Relaxed structures: WV3Se8

Sheets with different numbers of (100) layers were taken from layered WV3Se8, stacked as in the bulk. Indices refer to the conventional cell of the ordered crystal (Cm). On the hexagonal axes of the simpler crystal in which V and W aren't told apart, (100) is of the type {0001}. Each sheet stands free in vacuum, and its atoms and in-plane lattice relaxed.

WV3Se8 (Cm), spin-polarized, relaxed in rVV10:
{"group": "Cm", "cell": {"a": 12.822, "b": 3.374, "c": 11.73, "beta": 98.86}, "sites": [["Se", "2a", 0.1255, 0, 0.358], ["Se", "2a", 0.1262, 0.5, 0.1074], ["Se", "2a", 0.1302, 0.5, 0.6046], ["Se", "2a", 0.1309, 0, 0.8592], ["Se", "2a", 0.37, 0.5, 0.8147], ["Se", "2a", 0.3716, 0, 0.5609], ["Se", "2a", 0.3749, 0, 0.0651], ["Se", "2a", 0.3752, 0.5, 0.3162], ["V", "2a", 0, 0.5, 0.2526], ["V", "2a", 0.0002, 0, 0], ["V", "2a", 0.0005, 0, 0.5074], ["W", "2a", 0.0005, 0.5, 0.7509]]}

A sheet of WV3Se8 (Cm), 1 layer, spin-polarized, relaxed in r2SCAN+D3(BJ):
12
Lattice="3.3152 0 0 0 11.5404 0 0 0 16.3054" pbc="T T F"
Se 0 1.893 6.526
Se 1.658 4.824 6.53
Se 0 7.648 6.579
Se 1.658 10.535 6.566
W 1.658 2.897 8.153
V 0 5.698 8.153
V 1.658 8.618 8.153
V 0 11.508 8.153
Se 0 7.648 9.727
Se 1.658 10.535 9.739
Se 0 1.893 9.779
Se 1.658 4.824 9.775

A sheet of WV3Se8 (Cm), 1 layer, spin-polarized, relaxed in rVV10:
12
Lattice="3.3592 0 0 0 11.6833 0 0 0 16.3054" pbc="T T F"
Se 0 1.908 6.493
Se 1.68 4.884 6.502
Se 1.68 10.668 6.543
Se 0 7.747 6.552
W 1.68 2.923 8.153
V 0 5.767 8.153
V 1.68 8.727 8.153
V 0 11.662 8.153
Se 0 1.908 9.812
Se 1.68 4.884 9.803
Se 0 7.747 9.754
Se 1.68 10.668 9.763

A sheet of WV3Se8 (Cm), 2 layers, spin-polarized, relaxed in r2SCAN+D3(BJ):
24
Lattice="3.3169 0 0 0 11.5451 0 0 0 22.6401" pbc="T T F"
Se 0 1.894 6.524
Se 1.658 4.829 6.532
Se 0 7.654 6.584
Se 1.658 10.539 6.573
W 1.658 2.894 8.152
V 0 5.702 8.157
V 1.658 8.62 8.162
V 0 11.522 8.157
Se 0 7.65 9.725
Se 1.658 10.541 9.731
Se 0 1.897 9.771
Se 1.658 4.824 9.765
Se 1.658 0.918 12.871
Se 0 3.847 12.869
Se 1.658 6.679 12.917
Se 0 9.57 12.909
W 0 1.919 14.488
V 1.658 4.727 14.48
V 0 7.649 14.482
V 1.658 10.548 14.488
Se 1.658 0.922 16.117
Se 0 3.857 16.103
Se 1.658 6.678 16.054
Se 0 9.565 16.069

A sheet of WV3Se8 (Cm), 2 layers, spin-polarized, relaxed in rVV10:
24
Lattice="3.3647 0 0 0 11.7013 0 0 0 22.6401" pbc="T T F"
Se 0 1.908 6.464
Se 1.682 4.892 6.476
Se 0 7.761 6.535
Se 1.682 10.684 6.526
W 1.682 2.923 8.125
V 0 5.772 8.133
V 1.682 8.741 8.141
V 0 11.688 8.134
Se 0 7.755 9.727
Se 1.682 10.689 9.731
Se 0 1.915 9.777
Se 1.682 4.886 9.767
Se 1.682 0.924 12.863
Se 0 3.899 12.867
Se 1.682 6.774 12.917
Se 0 9.706 12.909
W 0 1.937 14.514
V 1.682 4.786 14.506
V 0 7.759 14.505
V 1.682 10.705 14.51
Se 1.682 6.775 16.104
Se 0 9.702 16.116
Se 1.682 0.926 16.177
Se 0 3.908 16.159
